Relaxed structures from a DFT study of Pt(PF3)4 adsorbed on hydroxylated α-Al2O3(0001), with 15.3 bridging OH per nm²

They can include metastable forms and reference structures, such as a clean host or a free molecule. Learned potentials proposed many of the starting structures, and made any amorphous part.

The free adsorbate (12 F, 4 P and 1 Pt atoms), relaxed in r2SCAN+rVV10:
17
pbc="F F F"
Pt 0 0 0
F -1.006 -3.074 0.535
P -1.492 -1.603 0.381
F -2.624 -1.853 -0.66
F -2.38 -1.529 1.658
F -1.106 1.298 2.801
P -0.089 1.5 1.639
F 1.182 1.762 2.5
F -0.434 2.98 1.298
F 2.204 -2.425 0.116
P 2.035 -0.889 -0.083
F 2.878 -0.742 -1.385
F 3.116 -0.415 0.934
F -1.677 0.508 -2.772
P -0.455 0.992 -1.936
F -0.766 2.519 -1.955
F 0.612 0.97 -3.072

A slab (49 Al, 12 F, 21 H, 84 O, 4 P and 1 Pt atoms), relaxed in r2SCAN+rVV10 with the first 35 atoms held:
171
Lattice="12.5758 0 0 -6.2879 10.891 0 0 0 28" pbc="T T F"
Al 0.001 0 5
Al 8.085 1.556 5
Al 3.594 3.112 5
Al -0.897 4.668 5
Al 7.187 6.224 5
Al 2.696 7.78 5
Al -1.796 9.335 5
O 11.002 0.59 5.137
O 1.299 1.069 5.137
O 3.871 1.453 5.137
O 6.511 2.146 5.137
O 9.383 2.625 5.137
O -0.621 3.009 5.137
O 2.019 3.702 5.137
O 4.892 4.181 5.137
O 7.464 4.565 5.137
O -2.472 5.258 5.137
O 0.401 5.737 5.137
O 2.972 6.121 5.137
O 5.612 6.814 5.137
O -4.091 7.293 5.137
O -1.519 7.677 5.137
O 1.121 8.369 5.137
O 3.994 8.848 5.137
O 6.565 9.233 5.137
O -3.37 9.925 5.137
O -0.498 10.404 5.137
O 2.074 10.789 5.137
Al 5.391 1.038 6.002
Al 0.899 2.594 6.002
Al 8.984 4.149 6.002
Al 4.492 5.705 6.002
Al 0.001 7.261 6.002
Al -4.49 8.817 6.002
Al 3.594 10.373 6.002
Al 2.696 0.518 6.28
Al 10.78 2.075 6.281
Al 6.29 3.631 6.281
Al 1.796 5.189 6.281
Al -2.693 6.742 6.281
Al 5.39 8.298 6.28
Al 0.899 9.854 6.281
O 4.273 0.068 7.284
O 6.787 0.559 7.279
O 9.598 0.932 7.279
O -0.216 1.621 7.28
O 2.296 2.116 7.28
O 5.104 2.488 7.28
O 7.87 3.176 7.281
O 10.385 3.669 7.279
O 0.614 4.044 7.28
O 3.376 4.734 7.279
O 5.892 5.226 7.276
O 8.702 5.599 7.279
O -1.114 6.291 7.28
O 1.399 6.784 7.277
O 4.21 7.157 7.278
O 6.972 7.843 7.281
O -3.092 8.34 7.278
O -0.284 8.715 7.278
O 2.48 9.401 7.28
O 4.993 9.893 7.276
O -4.776 10.268 7.279
Al 3.592 3.115 8.146
Al 6.287 10.889 8.145
Al 8.086 1.553 8.152
Al -0.897 4.671 8.158
Al 7.191 6.218 8.151
Al 2.696 7.778 8.153
Al -1.794 9.334 8.153
Al 5.385 1.041 8.613
Al 0.896 2.597 8.608
Al 8.988 4.146 8.613
Al 4.49 5.709 8.609
Al -0.001 7.266 8.614
Al -4.492 8.811 8.61
Al 3.587 10.37 8.611
O 8.359 0.122 9.464
O 11.184 0.47 9.466
O 1.105 0.964 9.468
O 3.858 1.683 9.471
O 6.694 2.034 9.468
O 9.201 2.517 9.469
O -0.614 3.22 9.474
O 2.195 3.598 9.476
O 4.712 4.075 9.457
O 7.467 4.784 9.463
O -2.279 5.135 9.467
O 0.214 5.632 9.462
O 2.973 6.353 9.455
O 5.802 6.693 9.467
O 8.305 7.183 9.466
O -1.521 7.908 9.461
O 1.306 8.268 9.463
O 3.811 8.744 9.468
O 6.561 9.445 9.461
O -3.191 9.815 9.467
O -0.691 10.307 9.471
Al 2.684 0.52 10.373
Al 10.785 2.067 10.39
Al 6.295 3.627 10.387
Al 1.798 5.222 10.396
Al -2.679 6.735 10.382
Al 5.392 8.277 10.389
Al 0.896 9.857 10.391
Al 8.068 1.575 10.724
Al 3.584 3.153 10.705
Al -0.891 4.672 10.737
Al 7.177 6.235 10.724
Al 2.68 7.814 10.729
Al -1.827 9.368 10.729
Al 6.249 10.868 10.711
O 4.041 0.015 11.622
O 6.935 0.452 11.608
H 4.797 0.628 11.649
O 9.61 1.097 11.572
O -0.43 1.49 11.636
H 0.411 1.962 11.633
O 2.387 2.066 11.618
O 5.104 2.653 11.565
O 7.666 3.096 11.629
O -2.022 3.542 11.612
H 8.415 3.715 11.648
O 3.184 4.67 11.601
O 6.048 5.105 11.611
H 3.925 5.298 11.639
O 8.72 5.759 11.566
O -1.311 6.213 11.601
O 1.531 6.706 11.571
H -0.548 6.815 11.627
O 4.218 7.308 11.561
O 6.772 7.755 11.628
O -2.943 8.225 11.613
H 7.531 8.361 11.646
O -0.287 8.898 11.57
O 2.272 9.332 11.631
O 5.136 9.75 11.612
O -4.769 10.447 11.554
O 0.645 4.342 11.659
H 3.018 9.955 11.655
H 1.073 3.504 11.858
H 7.314 0.168 12.443
H 6.441 4.816 12.438
H 1.764 6.371 12.439
H -2.54 7.933 12.434
H 5.525 9.467 12.442
H 9.776 1.356 12.479
H 2.759 1.773 12.455
H 5.259 2.914 12.472
H -1.665 3.291 12.466
H 8.898 5.997 12.475
H 4.382 7.526 12.478
H -0.1 9.11 12.483
H -4.588 10.633 12.474
F -0.008 6.727 14.204
F 1.039 1.098 14.29
F 3.764 3.419 14.254
F -1.763 5.121 14.306
F 3.267 5.747 14.301
F 11.391 1.903 14.485
P 2.982 4.454 15.123
P -0.504 5.562 15.106
P 0.185 2.016 15.225
Pt 0.923 4.014 15.842
F 4.081 4.664 16.212
F -1.235 6.431 16.179
F -0.097 0.958 16.336
P 0.967 4.085 18.062
F 2.309 4.387 18.793
F 0.073 5.121 18.809
F 0.556 2.818 18.871

A slab (49 Al, 12 F, 21 H, 84 O, 4 P and 1 Pt atoms), relaxed in r2SCAN+rVV10 with the first 35 atoms held:
171
Lattice="12.5758 0 0 -6.2879 10.891 0 0 0 28" pbc="T T F"
Al 0.001 0 5
Al 8.085 1.556 5
Al 3.594 3.112 5
Al -0.897 4.668 5
Al 7.187 6.224 5
Al 2.696 7.78 5
Al -1.796 9.335 5
O 11.002 0.59 5.137
O 1.299 1.069 5.137
O 3.871 1.453 5.137
O 6.511 2.146 5.137
O 9.383 2.625 5.137
O -0.621 3.009 5.137
O 2.019 3.702 5.137
O 4.892 4.181 5.137
O 7.464 4.565 5.137
O -2.472 5.258 5.137
O 0.401 5.737 5.137
O 2.972 6.121 5.137
O 5.612 6.814 5.137
O -4.091 7.293 5.137
O -1.519 7.677 5.137
O 1.121 8.369 5.137
O 3.994 8.848 5.137
O 6.565 9.233 5.137
O -3.37 9.925 5.137
O -0.498 10.404 5.137
O 2.074 10.789 5.137
Al 5.391 1.038 6.002
Al 0.899 2.594 6.002
Al 8.984 4.149 6.002
Al 4.492 5.705 6.002
Al 0.001 7.261 6.002
Al -4.49 8.817 6.002
Al 3.594 10.373 6.002
Al 2.696 0.519 6.281
Al 10.78 2.075 6.281
Al 6.289 3.631 6.281
Al 1.797 5.187 6.281
Al -2.694 6.743 6.281
Al 5.391 8.299 6.282
Al 0.899 9.854 6.281
O 4.274 0.066 7.282
O 6.788 0.559 7.279
O 9.598 0.933 7.28
O -0.216 1.622 7.281
O 2.297 2.115 7.278
O 5.106 2.489 7.279
O 7.868 3.177 7.281
O 10.382 3.67 7.278
O 0.615 4.045 7.278
O 3.377 4.734 7.28
O 5.89 5.227 7.278
O 8.7 5.601 7.279
O -1.114 6.29 7.281
O 1.399 6.783 7.279
O 4.208 7.156 7.28
O 6.97 7.845 7.281
O -3.092 8.339 7.28
O -0.283 8.713 7.281
O 2.479 9.401 7.281
O 4.992 9.894 7.279
O -4.774 10.268 7.28
Al 0.002 -0.001 8.152
Al 8.086 1.554 8.152
Al 3.594 3.111 8.151
Al -0.897 4.666 8.15
Al 7.187 6.222 8.151
Al 2.697 7.778 8.152
Al -1.795 9.335 8.154
Al 5.386 1.04 8.612
Al 0.897 2.594 8.612
Al 8.98 4.149 8.611
Al 4.489 5.707 8.612
Al -0.002 7.262 8.612
Al -4.494 8.819 8.613
Al 3.591 10.373 8.612
O 8.359 0.121 9.464
O 11.185 0.477 9.469
O 1.111 0.963 9.464
O 3.868 1.677 9.464
O 6.695 2.034 9.469
O 9.197 2.52 9.467
O -0.623 3.232 9.464
O 2.203 3.594 9.464
O 4.706 4.077 9.467
O 7.461 4.788 9.462
O -2.287 5.145 9.465
O 0.214 5.633 9.466
O 2.97 6.345 9.465
O 5.796 6.701 9.47
O 8.299 7.19 9.466
O -1.52 7.902 9.467
O 1.304 8.257 9.469
O 3.808 8.744 9.467
O 6.563 9.455 9.466
O -3.188 9.812 9.477
O -0.686 10.303 9.469
Al 2.695 0.521 10.392
Al 10.78 2.072 10.388
Al 6.29 3.63 10.388
Al 1.797 5.185 10.388
Al -2.694 6.741 10.382
Al 5.391 8.296 10.39
Al 0.9 9.853 10.384
Al 12.554 0.02 10.722
Al 8.062 1.575 10.724
Al 3.573 3.135 10.72
Al -0.922 4.686 10.72
Al 7.167 6.242 10.723
Al 2.673 7.8 10.723
Al -1.82 9.358 10.727
O 6.94 0.442 11.615
O 9.604 1.097 11.569
O -0.422 1.542 11.629
O 2.434 2.008 11.587
H 0.332 2.156 11.645
O 5.113 2.654 11.565
O 7.662 3.097 11.63
O -2.045 3.554 11.611
H 8.415 3.712 11.649
O 0.618 4.214 11.571
O 3.169 4.653 11.63
O 6.042 5.111 11.612
O 8.711 5.764 11.557
O -1.321 6.208 11.625
O 1.548 6.668 11.613
O 4.213 7.324 11.572
O 6.765 7.762 11.63
O -2.929 8.219 11.633
O -0.277 8.882 11.573
O 2.272 9.321 11.626
O 5.145 9.777 11.615
H 3.024 9.938 11.648
O -4.768 10.439 11.572
O -2.219 10.878 11.642
H 4.818 0.608 11.654
H 3.921 5.269 11.654
H -0.561 6.814 11.652
H 7.514 8.38 11.656
H 7.34 0.161 12.442
H 2.77 1.758 12.448
H -1.646 3.27 12.436
H 6.44 4.824 12.438
H 1.947 6.382 12.439
H -2.471 7.881 12.407
H 5.547 9.496 12.44
H 9.772 1.356 12.474
H 5.288 2.898 12.473
H 0.777 4.485 12.475
H 8.882 6.014 12.464
H 4.378 7.594 12.475
H -0.093 9.203 12.454
H -4.62 10.712 12.476
F 5.163 1.092 14.301
F -5.083 9.105 14.323
F 2.797 1.045 14.396
F -3.982 7.006 14.371
F -0.412 7.026 14.448
F 0.68 9.117 14.493
P 4.033 0.537 15.213
P -4.081 8.315 15.215
P -0.368 8.308 15.324
Pt -2.242 9.329 15.947
F 4.047 1.675 16.279
F 7.475 7.797 16.274
F 0.596 7.787 16.432
P -2.303 9.346 18.169
F -3.49 8.652 18.902
F -2.349 10.711 18.92
F -1.135 8.694 18.968

A slab (49 Al, 12 F, 21 H, 84 O, 4 P and 1 Pt atoms), relaxed in r2SCAN+rVV10 with the first 35 atoms held:
171
Lattice="12.5758 0 0 -6.2879 10.891 0 0 0 28" pbc="T T F"
Al 0.001 0 5
Al 8.085 1.556 5
Al 3.594 3.112 5
Al -0.897 4.668 5
Al 7.187 6.224 5
Al 2.696 7.78 5
Al -1.796 9.335 5
O 11.002 0.59 5.137
O 1.299 1.069 5.137
O 3.871 1.453 5.137
O 6.511 2.146 5.137
O 9.383 2.625 5.137
O -0.621 3.009 5.137
O 2.019 3.702 5.137
O 4.892 4.181 5.137
O 7.464 4.565 5.137
O -2.472 5.258 5.137
O 0.401 5.737 5.137
O 2.972 6.121 5.137
O 5.612 6.814 5.137
O -4.091 7.293 5.137
O -1.519 7.677 5.137
O 1.121 8.369 5.137
O 3.994 8.848 5.137
O 6.565 9.233 5.137
O -3.37 9.925 5.137
O -0.498 10.404 5.137
O 2.074 10.789 5.137
Al 5.391 1.038 6.002
Al 0.899 2.594 6.002
Al 8.984 4.149 6.002
Al 4.492 5.705 6.002
Al 0.001 7.261 6.002
Al -4.49 8.817 6.002
Al 3.594 10.373 6.002
Al 2.696 0.519 6.281
Al 10.78 2.075 6.281
Al 6.289 3.631 6.281
Al 1.797 5.187 6.281
Al -2.694 6.742 6.281
Al 5.39 8.298 6.281
Al 0.899 9.854 6.281
O 4.275 0.065 7.281
O 6.789 0.559 7.279
O 9.597 0.933 7.279
O -0.216 1.622 7.28
O 2.297 2.115 7.278
O 5.107 2.489 7.279
O 7.868 3.177 7.281
O 10.382 3.671 7.279
O 0.615 4.045 7.279
O 3.377 4.733 7.28
O 5.891 5.226 7.278
O 8.7 5.6 7.279
O -1.115 6.289 7.281
O 1.399 6.783 7.279
O 4.208 7.156 7.279
O 6.97 7.845 7.281
O -3.092 8.339 7.278
O -0.283 8.712 7.279
O 2.478 9.401 7.281
O 4.992 9.894 7.278
O -4.775 10.268 7.279
Al 0.001 -0.001 8.149
Al 8.086 1.555 8.153
Al 3.595 3.11 8.15
Al -0.897 4.667 8.152
Al 7.187 6.222 8.15
Al 2.696 7.778 8.152
Al -1.795 9.334 8.151
Al 5.388 1.038 8.612
Al 0.896 2.595 8.611
Al 8.98 4.15 8.612
Al 4.489 5.706 8.611
Al -0.002 7.262 8.612
Al -4.494 8.817 8.611
Al 3.59 10.373 8.612
O 8.36 0.121 9.466
O 11.186 0.479 9.465
O 1.113 0.964 9.466
O 3.868 1.676 9.462
O 6.695 2.033 9.47
O 9.196 2.521 9.468
O -0.623 3.233 9.463
O 2.204 3.591 9.466
O 4.706 4.076 9.466
O 7.462 4.788 9.464
O -2.289 5.145 9.469
O 0.214 5.632 9.467
O 2.971 6.344 9.465
O 5.796 6.7 9.466
O 8.3 7.187 9.464
O -1.522 7.9 9.463
O 1.305 8.257 9.469
O 3.807 8.743 9.466
O 6.564 9.457 9.463
O -3.188 9.813 9.469
O -0.685 10.3 9.468
Al 2.695 0.518 10.385
Al 10.78 2.074 10.385
Al 6.289 3.629 10.388
Al 1.798 5.186 10.388
Al -2.694 6.741 10.388
Al 5.391 8.297 10.386
Al 0.9 9.852 10.389
Al 12.553 0.02 10.719
Al 8.063 1.576 10.726
Al 3.571 3.133 10.72
Al -0.92 4.689 10.724
Al 7.165 6.243 10.72
Al 2.674 7.799 10.724
Al -1.817 9.354 10.721
O 6.939 0.443 11.617
H 4.812 0.605 11.647
O 9.606 1.101 11.57
O -0.416 1.544 11.621
O 2.443 2.001 11.602
H 0.335 2.163 11.63
O 5.112 2.654 11.564
O 7.661 3.098 11.63
O -2.043 3.555 11.612
O 0.622 4.21 11.565
O 3.17 4.652 11.63
O 6.04 5.112 11.613
O 8.705 5.77 11.569
O -1.322 6.21 11.629
O 1.549 6.667 11.611
O 4.217 7.325 11.57
O 6.767 7.77 11.615
O -2.942 8.226 11.611
H 7.521 8.384 11.625
O -0.277 8.88 11.567
O 2.273 9.321 11.63
O 5.133 9.784 11.602
H 3.029 9.934 11.648
O -4.772 10.433 11.576
O -2.225 10.876 11.626
H 8.415 3.713 11.652
H 3.923 5.266 11.654
H -0.569 6.825 11.651
H 7.343 0.15 12.437
H 2.827 1.742 12.443
H -1.647 3.269 12.438
H 6.44 4.82 12.435
H 1.94 6.38 12.439
H -2.55 7.939 12.439
H 5.494 9.508 12.446
H 9.777 1.353 12.477
H 5.279 2.894 12.474
H 0.797 4.446 12.475
H 8.868 6.035 12.474
H 4.387 7.58 12.477
H -0.113 9.131 12.475
H -4.602 10.698 12.481
F 4.253 1.279 14.246
F 0.796 2.437 14.226
F -4.389 7.601 14.274
F -1.6 9.83 14.339
F 5.963 8.439 14.39
F 11.583 0.895 14.487
P 3.887 0.031 15.106
P 7.321 8.553 15.149
P 0.357 1.273 15.161
Pt -4.502 10.558 15.758
F 4.92 0.27 16.251
F -0.223 2.144 16.318
F 6.997 7.544 16.293
P -4.459 10.569 17.984
F -3.109 10.799 18.724
F 0.97 0.723 18.755
F -4.919 9.294 18.752

A slab (49 Al, 12 F, 21 H, 84 O, 4 P and 1 Pt atoms), relaxed in r2SCAN+rVV10 with the first 35 atoms held:
171
Lattice="12.5758 0 0 -6.2879 10.891 0 0 0 28" pbc="T T F"
Al 0.001 0 5
Al 8.085 1.556 5
Al 3.594 3.112 5
Al -0.897 4.668 5
Al 7.187 6.224 5
Al 2.696 7.78 5
Al -1.796 9.335 5
O 11.002 0.59 5.137
O 1.299 1.069 5.137
O 3.871 1.453 5.137
O 6.511 2.146 5.137
O 9.383 2.625 5.137
O -0.621 3.009 5.137
O 2.019 3.702 5.137
O 4.892 4.181 5.137
O 7.464 4.565 5.137
O -2.472 5.258 5.137
O 0.401 5.737 5.137
O 2.972 6.121 5.137
O 5.612 6.814 5.137
O -4.091 7.293 5.137
O -1.519 7.677 5.137
O 1.121 8.369 5.137
O 3.994 8.848 5.137
O 6.565 9.233 5.137
O -3.37 9.925 5.137
O -0.498 10.404 5.137
O 2.074 10.789 5.137
Al 5.391 1.038 6.002
Al 0.899 2.594 6.002
Al 8.984 4.149 6.002
Al 4.492 5.705 6.002
Al 0.001 7.261 6.002
Al -4.49 8.817 6.002
Al 3.594 10.373 6.002
Al 2.696 0.519 6.281
Al 10.78 2.075 6.281
Al 6.288 3.631 6.281
Al 1.797 5.187 6.281
Al -2.694 6.743 6.281
Al 5.39 8.298 6.281
Al 0.899 9.854 6.28
O 4.275 0.066 7.28
O 6.789 0.559 7.277
O 9.598 0.933 7.28
O -0.217 1.621 7.281
O 2.297 2.115 7.279
O 5.106 2.489 7.279
O 7.868 3.177 7.28
O 10.383 3.671 7.278
O 0.615 4.044 7.278
O 3.376 4.733 7.281
O 5.89 5.227 7.278
O 8.699 5.6 7.279
O -1.115 6.289 7.28
O 1.399 6.783 7.277
O 4.208 7.156 7.279
O 6.97 7.844 7.281
O -3.092 8.338 7.278
O -0.283 8.712 7.279
O 2.479 9.401 7.28
O 4.992 9.895 7.279
O -4.774 10.268 7.279
Al 8.085 1.555 8.15
Al -0.896 4.667 8.149
Al 3.594 3.11 8.152
Al 7.187 6.222 8.152
Al 2.696 7.778 8.151
Al -1.795 9.334 8.151
Al -6.286 10.889 8.152
Al 5.386 1.038 8.612
Al 0.896 2.593 8.611
Al 8.979 4.151 8.611
Al 4.489 5.706 8.612
Al -0.002 7.263 8.611
Al -4.493 8.817 8.611
Al 3.59 10.374 8.612
O 8.36 0.122 9.463
O 11.185 0.478 9.473
O 1.109 0.963 9.466
O 3.867 1.677 9.463
O 6.693 2.034 9.466
O 9.197 2.523 9.466
O -0.62 3.231 9.467
O 2.199 3.59 9.47
O 4.703 4.076 9.466
O 7.46 4.788 9.464
O -2.289 5.143 9.469
O 0.214 5.633 9.461
O 2.97 6.345 9.463
O 5.796 6.7 9.469
O 8.299 7.187 9.467
O -1.521 7.9 9.462
O 1.305 8.258 9.468
O 3.807 8.744 9.466
O 6.562 9.455 9.461
O -3.186 9.812 9.466
O -0.684 10.3 9.466
Al 2.696 0.516 10.387
Al 10.778 2.073 10.386
Al 6.286 3.629 10.388
Al 1.798 5.186 10.387
Al -2.693 6.741 10.387
Al 5.391 8.296 10.386
Al 0.9 9.854 10.389
Al 12.556 0.017 10.723
Al 8.06 1.577 10.719
Al 3.567 3.131 10.724
Al -0.921 4.688 10.715
Al 7.165 6.242 10.724
Al 2.674 7.801 10.722
Al -1.818 9.356 10.723
O 6.939 0.443 11.61
O 9.601 1.108 11.568
O -0.416 1.54 11.642
O 2.436 1.997 11.599
O 5.108 2.653 11.568
O 7.656 3.096 11.625
O -2.024 3.549 11.632
O 0.614 4.227 11.584
O 3.17 4.653 11.628
O 6.038 5.111 11.611
H 3.925 5.266 11.648
O 8.708 5.761 11.569
O -1.318 6.212 11.62
O 1.552 6.668 11.613
H -0.569 6.832 11.64
O 4.215 7.324 11.568
O 6.765 7.764 11.629
O -2.942 8.221 11.612
H 7.519 8.378 11.648
O -0.277 8.877 11.567
O 2.273 9.322 11.63
O 5.146 9.775 11.612
O -4.764 10.428 11.558
O -2.221 10.876 11.629
H 4.817 0.603 11.654
H 0.349 2.142 11.654
H 8.405 3.715 11.66
H 3.025 9.938 11.658
H 7.338 0.16 12.436
H 2.8 1.728 12.445
H -1.542 3.214 12.394
H 0.725 4.636 12.443
H 6.431 4.824 12.438
H 1.957 6.388 12.438
H -2.546 7.934 12.438
H 5.552 9.478 12.429
H 9.733 1.399 12.47
H 5.275 2.906 12.475
H 8.882 6.023 12.473
H 4.379 7.586 12.473
H -0.108 9.133 12.473
H -4.587 10.658 12.469
F 10.636 0.305 14.249
F 0.425 0.175 14.342
F 9.024 3.276 14.332
F 1.232 5.146 14.421
F -2.375 5.326 14.403
F 2.28 3.026 14.475
P 11.813 0.786 15.147
P 10.08 4.003 15.213
P 1.23 3.839 15.285
Pt -0.687 2.887 15.882
F 5.425 10.558 16.232
F 9.115 4.522 16.323
F 2.175 4.347 16.416
P -0.744 2.833 18.105
F -0.841 1.458 18.831
F 0.45 3.426 18.911
F -1.9 3.56 18.855
